Relaxed structures from a DFT study of the gas-phase insertion GeH4 + SiCl2 → GeH3SiHCl2

They can include metastable forms and fragments. Learned potentials proposed many of the starting structures.

A free molecule (2 Cl, 1 Ge, 4 H and 1 Si atoms, singlet), relaxed in ωB97X-D3(BJ):
8
pbc="F F F"
Cl 0.349 1.026 -2.371
Si -0.739 0.272 -0.808
H -1.814 1.24 -0.508
Cl -1.632 -1.475 -1.4
Ge 0.721 -0.189 0.984
H -0.072 -0.77 2.162
H 1.766 -1.207 0.513
H 1.421 1.103 1.428
